Relaxed point defects in WMn2P12 (C2/c)

Each is one defect in a periodic cell, named by the atoms that it adds and removes. Nearby atoms may have rearranged, and its site needn't be the most stable one. Unless it was free, the lattice is the bulk crystal's, which may come from another functional.

W in place of one P atom (Mn12P71W7, charge -1), loosely relaxed in r2SCAN:
90
Lattice="-4.6213 0 9.4954 -7.9883 8.5736 -0.0001 -7.9883 -8.5736 -0.0001" pbc="T T T"
P -6.156 -3.166 0.031
P -14.193 -0.379 0.01
P -1.855 0.318 0.004
P -6.146 2.551 0.043
P -9.8 3.186 0.012
Mn -13.325 1.712 0.312
Mn -5.314 -1.093 0.437
Mn -5.321 4.618 0.446
P -8.881 -5.454 0.731
P -4.721 -4.712 0.682
P -12.703 -1.85 0.711
P -8.814 0.244 0.723
P -4.709 1.019 0.715
P -8.874 5.967 0.734
P -11.604 0.998 1.54
P -11.59 -4.695 1.557
P -7.784 -3.643 1.584
P -3.613 -1.841 1.583
P -15.791 -0.806 1.624
P -7.767 2.055 1.597
W -9.165 -7.435 2.329
P -6.659 -1.017 2.298
P -14.665 1.842 2.254
P -6.674 4.718 2.303
W -9.147 -1.72 2.378
W -9.152 3.98 2.385
P -11.652 -0.999 2.458
P -3.639 1.868 2.459
P -11.642 4.705 2.458
P -10.509 -3.634 3.148
P -6.692 -4.702 3.169
P -14.712 -1.844 3.224
P -2.517 -0.785 3.19
P -6.689 1.001 3.196
P -10.549 2.065 3.166
P -9.432 -5.441 4.025
P -5.586 -1.845 4.042
P -9.451 0.255 4.037
P -13.608 1.008 4.024
P -5.611 3.88 4.031
P -9.44 5.974 4.07
Mn -12.989 -1.081 4.317
Mn -4.998 1.777 4.303
Mn -12.98 4.62 4.316
P -12.144 -3.149 4.7
P -12.152 2.547 4.722
P -8.464 -2.544 4.76
P -4.112 -0.298 4.751
P -8.469 3.159 4.796
P -16.612 0.367 4.974
Mn -7.618 -4.616 5.155
Mn -15.629 -1.778 5.219
Mn -7.644 1.087 5.177
P -11.159 -5.89 5.397
P -11.178 -0.245 5.449
P -15.036 1.836 5.443
P -11.177 5.428 5.443
P -15.018 -3.862 5.477
P -7.032 -1.014 5.456
P -10.083 -2.05 6.324
P -13.915 -1.001 6.312
P -5.933 1.855 6.279
P -10.078 3.666 6.341
P -13.916 4.707 6.3
W -18.37 0.941 6.76
P -8.9 -4.65 7.028
P -8.974 0.998 7.039
W -11.455 -3.972 7.119
P -17.016 -1.764 7.05
W -11.453 1.748 7.128
P -13.936 -4.716 7.206
P -6.006 -1.859 7.215
P -13.911 1.022 7.202
W -11.544 7.324 7.174
P -12.817 -2.046 7.907
P -4.842 0.813 7.872
P -16.714 1.941 7.93
P -12.83 3.655 7.925
P -9.012 -1.002 7.953
P -9.012 4.753 7.952
P -11.773 -5.969 8.74
P -7.884 -3.835 8.808
P -15.882 -0.984 8.794
P -11.724 -0.255 8.798
P -7.904 1.854 8.782
P -11.757 5.421 8.83
Mn -15.279 -4.611 9.062
Mn -7.3 -1.752 9.092
Mn -15.201 1.113 9.12
P -14.453 -2.535 9.464

W in place of one P atom (Mn12P71W7, charge +2, atomic moments summing to 1.2 μB), loosely relaxed in r2SCAN:
90
Lattice="-4.6213 0 9.4954 -7.9883 8.5736 -0.0001 -7.9883 -8.5736 -0.0001" pbc="T T T"
P -6.156 -3.15 0.048
P -14.173 -0.356 0.033
P -6.134 2.549 0.047
Mn -13.275 1.739 0.375
Mn -5.318 -1.09 0.45
Mn -5.302 4.614 0.452
P -8.843 -5.452 0.709
P -12.696 -1.859 0.725
P -8.876 0.267 0.714
P -4.699 1.014 0.728
P -12.694 3.882 0.702
P -8.864 5.955 0.712
P -11.576 -4.7 1.574
P -7.779 -3.654 1.593
P -3.613 -1.863 1.567
P -15.763 -0.828 1.601
P -11.582 1.009 1.553
P -7.762 2.062 1.593
P -6.664 -0.996 2.295
P -14.607 1.852 2.289
P -6.65 4.692 2.303
W -9.141 -7.458 2.423
W -9.146 -1.718 2.375
W -9.134 3.978 2.372
P -11.63 -0.989 2.459
P -3.624 1.863 2.469
P -11.624 4.704 2.463
P -6.691 -4.706 3.188
P -10.513 -3.628 3.17
P -14.657 -1.874 3.201
P -2.512 -0.83 3.211
P -6.679 1.008 3.223
P -10.493 2.062 3.164
P -5.654 -1.914 4.024
P -13.518 1.034 4.028
P -9.419 -5.428 4.082
P -13.565 -4.691 4.051
P -9.425 0.257 4.054
P -9.412 5.949 4.058
Mn -12.957 -1.08 4.314
Mn -12.966 4.616 4.313
Mn -4.883 1.742 4.386
P -12.143 -3.116 4.712
P -4.285 -0.359 4.749
P -16.228 0.294 4.684
P -12.09 2.561 4.712
P -8.482 -2.556 4.791
P -8.452 3.154 4.792
Mn -7.614 -4.619 5.179
Mn -15.589 -1.783 5.187
Mn -7.601 1.09 5.198
P -14.936 1.884 5.446
P -11.165 5.416 5.448
P -11.218 -5.756 5.505
P -14.995 -3.886 5.484
P -7.041 -1.026 5.476
P -11.159 -0.245 5.46
W -10.302 -7.929 5.71
P -10.08 -2.039 6.341
P -13.897 -0.994 6.306
P -5.918 1.855 6.349
P -10.068 3.649 6.347
P -13.898 4.703 6.309
P -8.972 -4.752 7.033
P -16.997 -1.828 7.041
W -11.467 -3.931 7.144
P -8.965 0.997 7.057
W -11.45 1.736 7.138
W -11.504 7.387 7.135
P -13.936 -4.704 7.232
P -5.987 -1.867 7.213
P -13.94 1.023 7.196
P -17.128 1.718 7.743
P -12.834 -2.023 7.926
P -4.793 0.801 7.912
P -12.827 3.645 7.92
P -9.009 -1.001 7.958
P -9.005 4.72 7.952
P -11.725 -5.959 8.774
P -7.914 -3.879 8.767
P -15.911 -1.027 8.782
P -11.746 -0.241 8.807
P -7.89 1.847 8.804
P -11.736 5.409 8.834
Mn -15.358 1.105 9.041
Mn -15.277 -4.618 9.077
Mn -7.299 -1.767 9.079
P -14.453 -2.539 9.468
P -6.448 0.302 9.465
P -14.451 3.173 9.457

Mn in place of one W atom (Mn13P72W5, charge +1), relaxed in r2SCAN:
90
Lattice="-4.6213 0 9.4954 -7.9883 8.5736 -0.0001 -7.9883 -8.5736 -0.0001" pbc="T T T"
P -6.147 -3.159 0.032
P -14.154 -0.3 0.031
P -6.149 2.553 0.035
Mn -5.322 -1.09 0.428
Mn -13.324 1.766 0.439
Mn -5.319 4.618 0.438
P -8.86 -5.469 0.699
P -12.711 -1.844 0.718
P -8.863 0.255 0.7
P -4.707 1.01 0.704
P -12.7 3.884 0.713
P -8.87 5.976 0.708
P -11.583 -4.718 1.552
P -7.785 -3.667 1.582
P -3.598 -1.817 1.552
P -15.816 -0.759 1.593
P -11.596 1.008 1.553
P -7.777 2.055 1.58
Mn -9.142 -7.488 2.35
P -6.67 -1.006 2.284
P -14.686 1.834 2.288
P -6.679 4.728 2.282
W -9.148 -1.739 2.366
W -9.145 3.982 2.368
P -11.632 -0.992 2.454
P -3.625 1.848 2.451
P -11.619 4.744 2.459
P -2.48 -0.756 3.146
P -6.711 -4.722 3.183
P -10.511 -3.669 3.157
P -14.696 -1.822 3.187
P -6.697 1.004 3.185
P -10.518 2.055 3.16
P -9.437 -5.469 4.041
P -5.587 -1.844 4.016
P -9.433 0.255 4.039
P -13.595 1.009 4.03
P -5.597 3.884 4.024
P -9.429 5.976 4.031
Mn -12.977 -1.085 4.309
Mn -4.974 1.771 4.3
Mn -12.979 4.625 4.299
P -12.141 -3.152 4.707
P -4.134 -0.291 4.708
P -12.143 2.559 4.701
P -8.463 -2.56 4.773
P -16.455 0.291 4.818
P -8.466 3.16 4.777
Mn -7.637 -4.638 5.175
Mn -15.627 -1.76 5.178
Mn -7.626 1.088 5.176
P -11.176 -5.968 5.441
P -11.171 -0.249 5.445
P -11.179 5.469 5.438
P -15.007 -3.87 5.46
P -7.009 -1.01 5.452
P -15.008 1.847 5.463
P -10.084 -2.052 6.322
P -13.907 -1.003 6.299
P -18.084 0.808 6.335
P -5.927 1.858 6.294
P -10.089 3.668 6.323
P -13.909 4.711 6.292
P -8.978 -4.722 7.035
P -16.966 -1.865 7.041
P -8.973 0.991 7.028
W -11.46 -3.976 7.12
W -11.461 1.742 7.118
W -11.456 7.462 7.122
P -13.935 -4.708 7.198
P -5.946 -1.849 7.193
P -13.937 1.005 7.206
P -12.831 -2.052 7.909
P -9.012 -1.008 7.937
P -4.834 0.806 7.901
P -16.994 1.856 7.945
P -12.828 3.669 7.91
P -9.012 4.707 7.943
P -11.742 -5.967 8.792
P -7.907 -3.871 8.778
P -15.905 -1.011 8.784
P -11.745 -0.251 8.785
P -7.906 1.845 8.777
P -11.739 5.469 8.797
Mn -15.279 -4.632 9.061
Mn -7.288 -1.757 9.059
Mn -15.288 1.095 9.061
P -6.464 0.302 9.432
P -14.461 -2.553 9.46
P -14.457 3.167 9.459

Mn in place of one P atom (Mn13P71W6, charge +2), loosely relaxed in r2SCAN:
90
Lattice="-4.6213 0 9.4954 -7.9883 8.5736 -0.0001 -7.9883 -8.5736 -0.0001" pbc="T T T"
P -6.153 -3.168 0.027
P -14.152 -0.352 0.041
P -6.146 2.544 0.032
Mn -5.313 -1.102 0.431
Mn -13.283 1.745 0.407
Mn -5.312 4.615 0.431
P -8.858 -5.462 0.712
P -12.693 -1.862 0.714
P -8.849 0.242 0.708
P -4.705 1.009 0.712
P -12.681 3.884 0.698
P -8.858 5.971 0.711
P -11.585 -4.714 1.554
P -7.773 -3.666 1.578
P -3.603 -1.851 1.564
P -15.761 -0.814 1.596
P -11.578 0.994 1.573
P -7.776 2.046 1.577
P -6.663 -1.01 2.292
P -14.675 1.848 2.315
P -6.656 4.703 2.292
W -9.138 -7.454 2.367
W -9.145 -1.738 2.364
W -9.14 3.97 2.366
P -11.621 -1.011 2.456
P -3.635 1.857 2.465
P -11.621 4.712 2.465
P -6.687 -4.7 3.183
P -10.51 -3.67 3.165
P -14.677 -1.86 3.197
P -2.527 -0.815 3.174
P -6.691 1.001 3.193
P -10.503 2.051 3.168
P -9.425 -5.465 4.049
P -5.595 -1.847 4.033
P -9.423 0.247 4.048
P -13.578 1.008 4.038
P -5.587 3.865 4.034
P -9.427 5.96 4.046
Mn -12.966 -1.086 4.312
Mn -4.975 1.763 4.318
Mn -12.972 4.621 4.31
P -12.127 -3.163 4.712
P -4.154 -0.312 4.721
P -12.144 2.561 4.712
P -8.468 -2.552 4.763
P -16.452 0.281 4.779
P -8.455 3.147 4.787
Mn -7.626 -4.632 5.178
Mn -15.614 -1.779 5.18
Mn -7.623 1.082 5.183
P -11.165 -0.257 5.449
P -11.153 -5.98 5.453
P -14.998 -3.877 5.46
P -7.017 -1.018 5.46
P -15.027 1.835 5.459
P -11.172 5.452 5.452
P -10.078 -2.06 6.326
P -13.914 -1.013 6.301
P -5.914 1.845 6.301
P -10.082 3.655 6.328
P -13.901 4.705 6.297
P -18.05 0.783 6.361
P -8.905 -4.607 7.026
P -16.977 -1.876 7.021
P -8.965 0.989 7.037
W -11.434 -3.99 7.135
W -11.461 1.731 7.122
W -11.468 7.426 7.132
P -13.928 -4.713 7.199
P -5.956 -1.858 7.204
P -13.948 1.012 7.199
P -12.816 -2.053 7.901
P -9.007 -1.01 7.942
P -4.833 0.789 7.906
P -12.82 3.657 7.906
P -9.004 4.697 7.938
Mn -17.088 1.976 7.978
P -11.719 -6.003 8.758
P -7.869 -3.822 8.793
P -15.919 -1.016 8.762
P -11.735 -0.257 8.778
P -7.899 1.843 8.784
P -11.741 5.449 8.792
Mn -15.391 1.158 9
Mn -15.27 -4.621 9.057
Mn -7.294 -1.759 9.08
P -14.446 -2.539 9.452
P -6.45 0.316 9.465
P -14.431 3.205 9.469

Mn in place of one P atom (Mn13P71W6, charge -2, atomic moments summing to 2 μB), loosely relaxed in r2SCAN:
90
Lattice="-4.6213 0 9.4954 -7.9883 8.5736 -0.0001 -7.9883 -8.5736 -0.0001" pbc="T T T"
P -6.148 -3.16 0.037
P -14.159 -0.344 0.02
P -6.139 2.544 0.041
Mn -5.307 -1.088 0.439
Mn -13.311 1.765 0.432
Mn -5.313 4.609 0.443
P -8.848 -5.459 0.688
P -12.7 -1.85 0.719
P -8.856 0.259 0.698
P -4.694 1.018 0.721
P -12.701 3.868 0.71
P -8.86 5.943 0.713
P -11.575 -4.701 1.554
P -7.779 -3.651 1.581
P -3.594 -1.855 1.56
P -15.767 -0.82 1.584
P -11.597 1.006 1.55
P -7.771 2.054 1.592
W -9.133 -7.458 2.346
P -6.639 -1.008 2.303
P -14.657 1.849 2.276
P -6.666 4.695 2.294
W -9.134 -1.712 2.375
W -9.151 3.973 2.386
P -11.618 -0.999 2.45
P -3.605 1.862 2.465
P -11.634 4.708 2.456
P -10.502 -3.624 3.141
P -6.709 -4.712 3.188
P -14.682 -1.859 3.192
P -2.511 -0.812 3.161
P -6.672 1.009 3.207
P -10.513 2.053 3.166
P -9.451 -5.431 4.043
P -9.428 0.252 4.048
P -13.583 1.016 4.022
P -5.585 3.874 4.034
P -5.584 -1.862 4.052
P -9.433 5.95 4.053
Mn -12.967 -1.085 4.305
Mn -4.939 1.768 4.336
Mn -12.977 4.607 4.312
P -12.132 -3.139 4.694
P -16.429 0.31 4.709
P -12.132 2.54 4.712
P -8.454 -2.548 4.78
P -4.098 -0.328 4.762
P -8.451 3.158 4.793
Mn -7.633 -4.633 5.175
Mn -15.607 -1.769 5.18
Mn -7.611 1.089 5.189
P -11.14 -5.819 5.449
P -15.021 1.838 5.444
P -14.993 -3.876 5.481
P -7.012 -1.022 5.476
P -11.163 -0.245 5.451
P -11.175 5.417 5.46
Mn -18.221 0.736 6.195
P -10.076 -2.047 6.326
P -13.905 -0.992 6.297
P -5.888 1.841 6.313
P -10.075 3.651 6.337
P -13.92 4.69 6.304
P -8.966 -4.736 7.046
P -17.022 -1.795 7.038
P -8.963 0.999 7.046
W -11.444 -3.942 7.115
W -11.447 1.737 7.129
P -13.916 -4.711 7.215
P -5.96 -1.875 7.216
P -13.945 1.024 7.197
W -11.534 7.316 7.189
P -12.822 -2.036 7.91
P -9.004 -1.004 7.947
P -4.771 0.773 7.88
P -17.029 1.804 7.901
P -12.831 3.641 7.919
P -9.009 4.738 7.943
P -11.732 -5.968 8.779
P -7.903 -3.876 8.777
P -15.9 -1.005 8.78
P -11.736 -0.243 8.801
P -7.889 1.848 8.785
P -11.747 5.422 8.824
Mn -15.28 -4.612 9.056
Mn -7.297 -1.774 9.069
Mn -15.293 1.096 9.057
P -14.455 -2.533 9.457
P -6.444 0.308 9.454
P -14.454 3.165 9.462

Mn in place of one P atom (Mn13P71W6, charge -4), loosely relaxed in r2SCAN:
90
Lattice="-4.6213 0 9.4954 -7.9883 8.5736 -0.0001 -7.9883 -8.5736 -0.0001" pbc="T T T"
P -6.141 -3.159 0.031
P -14.165 -0.34 0.041
P -6.136 2.551 0.033
Mn -5.302 -1.081 0.435
Mn -5.314 4.617 0.439
Mn -13.321 1.765 0.452
P -8.838 -5.457 0.69
P -12.699 -1.841 0.721
P -8.858 0.261 0.697
P -4.686 1.025 0.713
P -12.695 3.862 0.702
P -8.864 5.947 0.712
P -11.568 -4.691 1.542
P -3.581 -1.845 1.548
P -7.773 -3.647 1.578
P -15.772 -0.811 1.596
P -11.601 1.01 1.551
P -7.773 2.056 1.581
W -9.146 -7.452 2.309
P -6.641 -1.014 2.3
P -14.671 1.848 2.284
P -6.657 4.707 2.3
W -9.138 -1.726 2.373
W -9.145 3.972 2.386
P -11.625 4.715 2.447
P -11.62 -0.999 2.458
P -3.604 1.875 2.454
P -2.495 -0.789 3.139
P -6.707 -4.707 3.191
P -10.496 -3.653 3.158
P -14.694 -1.849 3.207
P -6.679 1.01 3.188
P -10.52 2.056 3.165
P -9.43 0.248 4.043
P -13.597 1.016 4.033
P -5.579 3.877 4.036
P -9.46 -5.491 4.067
P -5.551 -1.834 4.051
P -9.424 5.965 4.059
Mn -12.969 -1.082 4.31
Mn -4.983 1.781 4.295
Mn -12.967 4.623 4.31
P -12.119 -3.151 4.707
P -4.049 -0.266 4.721
P -12.139 2.546 4.714
P -8.453 -2.555 4.779
P -8.449 3.158 4.793
P -16.555 0.324 4.868
Mn -7.626 -4.63 5.172
Mn -15.603 -1.794 5.191
Mn -7.622 1.081 5.18
P -15.025 1.83 5.446
P -11.1 -6.026 5.532
P -14.994 -3.87 5.477
P -7.005 -1.02 5.463
P -11.164 -0.246 5.451
P -11.167 5.434 5.451
P -10.071 -2.054 6.333
P -13.912 -0.992 6.304
Mn -18.227 0.626 6.307
P -5.881 1.838 6.286
P -10.07 3.665 6.334
P -13.919 4.701 6.3
P -8.984 -4.779 7.04
P -17.019 -1.713 7.027
P -8.962 1.003 7.038
W -11.447 -3.942 7.132
W -11.446 1.748 7.128
P -13.916 -4.721 7.199
P -5.953 -1.857 7.204
P -13.959 1.032 7.199
W -11.532 7.348 7.183
P -4.729 0.804 7.85
P -17.08 1.68 7.835
P -12.82 -2.038 7.904
P -9.001 -0.999 7.943
P -12.834 3.647 7.918
P -9.008 4.77 7.937
P -11.717 -5.948 8.783
P -7.912 -3.884 8.753
P -15.891 -0.985 8.784
P -11.733 -0.244 8.8
P -7.884 1.857 8.772
P -11.757 5.428 8.824
Mn -15.275 -4.602 9.046
Mn -7.293 -1.774 9.051
Mn -15.278 1.098 9.076
P -6.428 0.322 9.444
P -14.454 -2.522 9.452
P -14.468 3.161 9.455

Mn in place of one P atom (Mn13P71W6, charge +1, atomic moments summing to 1.1 μB), loosely relaxed in r2SCAN:
90
Lattice="-4.6213 0 9.4954 -7.9883 8.5736 -0.0001 -7.9883 -8.5736 -0.0001" pbc="T T T"
P -6.146 -3.173 0.032
P -14.149 -0.347 0.035
P -6.145 2.542 0.036
Mn -5.318 -1.104 0.433
Mn -13.279 1.733 0.409
Mn -5.316 4.612 0.436
P -8.849 -5.47 0.701
P -12.696 -1.863 0.716
P -8.862 0.249 0.702
P -4.705 1.006 0.711
P -12.677 3.869 0.694
P -8.852 5.969 0.711
P -11.583 -4.716 1.55
P -7.774 -3.671 1.577
P -3.6 -1.85 1.559
P -15.76 -0.813 1.593
P -11.584 0.998 1.566
P -7.777 2.044 1.583
P -6.667 -1.011 2.29
P -14.661 1.846 2.307
P -6.66 4.705 2.296
W -9.134 -7.456 2.363
W -9.145 -1.742 2.367
W -9.144 3.969 2.369
P -11.628 -1.005 2.461
P -3.634 1.858 2.461
P -11.626 4.715 2.46
P -6.686 -4.707 3.183
P -10.513 -3.669 3.163
P -14.679 -1.859 3.201
P -2.524 -0.813 3.169
P -6.692 1 3.194
P -10.514 2.05 3.173
P -9.426 -5.465 4.042
P -5.595 -1.849 4.029
P -9.428 0.25 4.048
P -13.585 1.011 4.044
P -5.589 3.863 4.034
P -9.428 5.959 4.047
Mn -12.972 -1.083 4.32
Mn -4.977 1.762 4.311
Mn -12.973 4.621 4.311
P -12.131 -3.161 4.715
P -4.154 -0.311 4.716
P -12.142 2.559 4.72
P -8.468 -2.546 4.757
P -16.467 0.277 4.772
P -8.457 3.146 4.788
Mn -7.631 -4.627 5.18
Mn -15.616 -1.78 5.185
Mn -7.625 1.079 5.185
P -11.151 -5.986 5.445
P -14.999 -3.879 5.463
P -7.014 -1.018 5.46
P -11.167 -0.253 5.454
P -15.043 1.834 5.471
P -11.172 5.453 5.451
P -10.078 -2.053 6.328
P -13.916 -1.007 6.308
P -18.064 0.768 6.335
P -5.911 1.843 6.299
P -10.081 3.655 6.332
P -13.901 4.703 6.298
P -8.92 -4.56 7.018
P -16.968 -1.873 7.035
P -8.965 0.989 7.041
W -11.428 -3.985 7.128
W -11.459 1.737 7.127
W -11.466 7.427 7.126
P -13.925 -4.718 7.199
P -5.951 -1.863 7.202
P -13.961 1.015 7.212
P -12.82 -2.054 7.907
P -9 -1.01 7.947
P -4.831 0.788 7.903
Mn -17.066 1.997 7.879
P -12.82 3.659 7.911
P -9.005 4.7 7.945
P -11.704 -6.012 8.757
P -7.872 -3.823 8.803
P -15.916 -1.002 8.782
P -11.737 -0.257 8.787
P -7.898 1.843 8.786
P -11.738 5.449 8.795
Mn -15.344 1.143 9.047
Mn -15.269 -4.623 9.057
Mn -7.28 -1.759 9.075
P -14.454 -2.546 9.453
P -6.453 0.314 9.464
P -14.43 3.198 9.474

Mn in place of one P atom (Mn13P71W6, charge -1, atomic moments summing to 2.7 μB), loosely relaxed in r2SCAN:
90
Lattice="-4.6213 0 9.4954 -7.9883 8.5736 -0.0001 -7.9883 -8.5736 -0.0001" pbc="T T T"
P -6.145 -3.157 0.04
P -14.156 -0.341 0.023
P -6.136 2.552 0.043
Mn -5.308 -1.09 0.44
Mn -13.308 1.762 0.434
Mn -5.312 4.609 0.445
P -8.851 -5.455 0.687
P -12.698 -1.85 0.72
P -8.856 0.264 0.698
P -4.695 1.017 0.717
P -12.7 3.867 0.71
P -8.864 5.951 0.712
P -11.574 -4.699 1.554
P -7.777 -3.654 1.58
P -3.597 -1.854 1.562
P -15.766 -0.823 1.583
P -11.595 1.005 1.551
P -7.765 2.052 1.594
W -9.133 -7.459 2.345
P -6.635 -1.004 2.306
P -14.65 1.856 2.28
P -6.661 4.701 2.296
W -9.132 -1.712 2.365
W -9.145 3.975 2.382
P -11.622 -0.996 2.452
P -3.613 1.867 2.463
P -11.637 4.714 2.457
P -10.502 -3.623 3.141
P -6.706 -4.709 3.188
P -14.679 -1.858 3.191
P -2.514 -0.814 3.167
P -6.671 1.007 3.208
P -10.513 2.053 3.165
P -9.451 -5.424 4.045
P -9.426 0.257 4.048
P -13.579 1.018 4.026
P -5.586 3.876 4.036
P -5.583 -1.861 4.055
P -9.432 5.954 4.054
Mn -12.968 -1.083 4.305
Mn -4.94 1.772 4.336
Mn -12.976 4.608 4.313
P -12.132 -3.133 4.697
P -16.412 0.303 4.689
P -12.13 2.549 4.712
P -8.457 -2.552 4.775
P -4.101 -0.324 4.768
P -8.452 3.15 4.789
Mn -7.633 -4.63 5.174
Mn -15.608 -1.768 5.177
Mn -7.612 1.088 5.19
P -11.146 -5.82 5.444
P -11.165 -0.248 5.449
P -15.019 1.844 5.439
P -14.996 -3.877 5.477
P -7.016 -1.023 5.472
P -11.176 5.414 5.462
Mn -18.198 0.726 6.195
P -10.079 -2.047 6.326
P -13.907 -0.991 6.296
P -5.89 1.839 6.314
P -10.075 3.65 6.338
P -13.922 4.694 6.304
P -8.962 -4.738 7.047
P -17.019 -1.798 7.04
P -8.962 0.993 7.045
W -11.45 -3.949 7.118
W -11.455 1.733 7.131
P -13.923 -4.716 7.212
P -5.968 -1.876 7.213
P -13.954 1.017 7.193
W -11.538 7.312 7.196
P -12.824 -2.035 7.907
P -9.006 -1.006 7.948
P -4.776 0.772 7.884
P -17.022 1.81 7.907
P -12.835 3.645 7.918
P -9.008 4.736 7.942
P -11.731 -5.975 8.782
P -7.903 -3.875 8.783
P -15.9 -1.007 8.784
P -11.733 -0.25 8.802
P -7.892 1.848 8.785
P -11.742 5.419 8.824
Mn -15.28 -4.614 9.056
Mn -7.3 -1.772 9.07
Mn -15.291 1.094 9.059
P -14.455 -2.54 9.452
P -6.449 0.303 9.45
P -14.456 3.157 9.46

Mn in place of one P atom (Mn13P71W6, charge -3, atomic moments summing to 1.2 μB), loosely relaxed in r2SCAN:
90
Lattice="-4.6213 0 9.4954 -7.9883 8.5736 -0.0001 -7.9883 -8.5736 -0.0001" pbc="T T T"
P -6.145 -3.161 0.032
P -14.161 -0.345 0.03
P -6.139 2.545 0.038
Mn -5.307 -1.084 0.435
Mn -13.314 1.765 0.434
Mn -5.312 4.608 0.444
P -8.846 -5.465 0.69
P -12.698 -1.849 0.722
P -8.854 0.259 0.699
P -4.692 1.022 0.716
P -12.701 3.862 0.706
P -8.863 5.946 0.712
P -11.598 1.009 1.548
P -11.571 -4.699 1.551
P -7.776 -3.651 1.577
P -3.591 -1.855 1.551
P -15.769 -0.814 1.592
P -7.77 2.053 1.594
W -9.13 -7.45 2.339
P -6.636 -1.011 2.304
P -14.661 1.85 2.275
P -6.663 4.702 2.298
W -9.133 -1.716 2.379
W -9.146 3.978 2.386
P -11.63 4.707 2.45
P -11.62 -0.997 2.454
P -3.601 1.866 2.456
P -10.499 -3.631 3.145
P -2.505 -0.804 3.143
P -6.708 -4.711 3.189
P -14.693 -1.852 3.204
P -6.667 1.009 3.203
P -10.513 2.056 3.162
P -9.446 -5.447 4.047
P -9.428 0.254 4.045
P -13.594 1.013 4.025
P -5.585 3.873 4.035
P -5.562 -1.849 4.052
P -9.431 5.959 4.059
Mn -12.966 -1.085 4.305
Mn -4.947 1.772 4.321
Mn -12.973 4.608 4.31
P -12.131 -3.143 4.694
P -4.041 -0.305 4.738
P -12.137 2.538 4.708
P -8.447 -2.549 4.779
P -16.516 0.339 4.793
P -8.449 3.163 4.793
Mn -7.629 -4.629 5.176
Mn -15.614 -1.776 5.189
Mn -7.615 1.091 5.187
P -15.025 1.832 5.441
P -11.124 -5.866 5.465
P -14.995 -3.865 5.478
P -7.001 -1.016 5.469
P -11.163 -0.246 5.45
P -11.177 5.421 5.455
P -10.075 -2.05 6.327
P -13.908 -0.993 6.297
Mn -18.269 0.698 6.258
P -5.882 1.842 6.302
P -10.073 3.655 6.337
P -13.918 4.693 6.302
P -8.973 -4.753 7.043
P -17.022 -1.775 7.038
P -8.965 1.001 7.042
W -11.445 -3.949 7.111
W -11.446 1.742 7.12
P -13.919 -4.712 7.208
P -5.959 -1.87 7.211
P -13.949 1.024 7.194
W -11.536 7.314 7.206
P -12.819 -2.036 7.907
P -9.003 -1.003 7.943
P -4.761 0.777 7.874
P -17.033 1.757 7.865
P -12.832 3.64 7.919
P -9.01 4.747 7.943
P -11.727 -5.965 8.778
P -7.906 -3.885 8.769
P -15.896 -1 8.783
P -11.735 -0.242 8.799
P -7.887 1.851 8.778
P -11.75 5.417 8.833
Mn -15.278 -4.607 9.053
Mn -7.298 -1.775 9.058
Mn -15.279 1.092 9.066
P -14.452 -2.531 9.457
P -6.442 0.313 9.46
P -14.459 3.158 9.462

P in place of one W atom (Mn12P73W5, charge -1), loosely relaxed in r2SCAN:
90
Lattice="-4.6213 0 9.4954 -7.9883 8.5736 -0.0001 -7.9883 -8.5736 -0.0001" pbc="T T T"
P -6.122 -3.158 0.037
P -14.15 -0.33 0.041
P -6.142 2.548 0.021
Mn -5.302 -1.094 0.43
Mn -13.298 1.766 0.437
Mn -5.33 4.633 0.409
P -8.875 -5.331 0.65
P -12.699 -1.841 0.688
P -8.855 0.249 0.695
P -4.679 1.01 0.683
P -12.69 3.853 0.711
P -8.833 5.94 0.683
P -11.62 -4.656 1.532
P -11.592 1.002 1.542
P -7.748 -3.622 1.587
P -3.584 -1.871 1.559
P -15.78 -0.867 1.555
P -7.766 2.043 1.576
P -9.291 -6.845 2.341
P -6.643 -1.01 2.29
P -14.573 1.866 2.293
P -6.662 4.702 2.29
W -9.134 -1.727 2.372
P -11.646 -0.994 2.446
P -3.721 1.95 2.428
W -9.14 3.953 2.364
P -11.632 4.7 2.444
P -6.671 -4.722 3.19
P -10.548 -3.6 3.166
P -14.702 -1.86 3.179
P -2.512 -0.871 3.18
P -6.688 0.996 3.189
P -10.522 2.042 3.163
P -5.593 -1.854 4.038
P -9.433 0.245 4.041
P -13.599 1.011 4.038
P -5.595 3.86 4.024
P -9.448 5.937 4.047
P -9.452 -5.329 4.097
Mn -12.982 -1.087 4.306
Mn -4.975 1.771 4.289
Mn -12.966 4.623 4.319
P -12.163 -3.143 4.712
P -4.127 -0.334 4.691
P -12.135 2.547 4.725
P -8.457 -2.556 4.786
P -8.465 3.139 4.773
P -16.466 0.276 4.932
Mn -7.634 -4.629 5.178
Mn -15.608 -1.801 5.209
Mn -7.625 1.076 5.172
P -11.183 -0.262 5.439
P -7.02 4.687 5.448
P -11.164 5.44 5.449
P -11.175 -5.981 5.455
P -7.016 -1.021 5.459
P -15.034 1.815 5.482
P -10.091 -2.059 6.324
P -13.903 -1.014 6.303
P -5.904 1.844 6.278
P -10.09 3.646 6.323
P -13.899 4.696 6.294
P -18.057 0.797 6.377
P -8.961 -4.728 7.044
P -16.966 -1.877 7.031
P -8.992 0.992 7.014
W -11.455 -3.985 7.125
W -11.45 1.727 7.124
W -11.457 7.445 7.118
P -13.939 -4.719 7.18
P -5.943 -1.871 7.193
P -13.913 1.003 7.209
P -12.817 -2.057 7.909
P -9.004 -1.016 7.931
P -4.844 0.794 7.866
P -12.823 3.64 7.898
P -9.023 4.708 7.926
P -17.004 1.852 7.958
P -7.886 1.831 8.729
P -11.735 -5.992 8.8
P -7.896 -3.883 8.788
P -15.891 -1.015 8.77
P -11.727 -0.264 8.793
P -11.755 5.439 8.771
Mn -15.286 -4.61 9.039
Mn -7.297 -1.792 9.029
Mn -15.274 1.086 9.057
P -6.462 0.294 9.314
P -14.455 -2.54 9.447
P -14.447 3.145 9.453
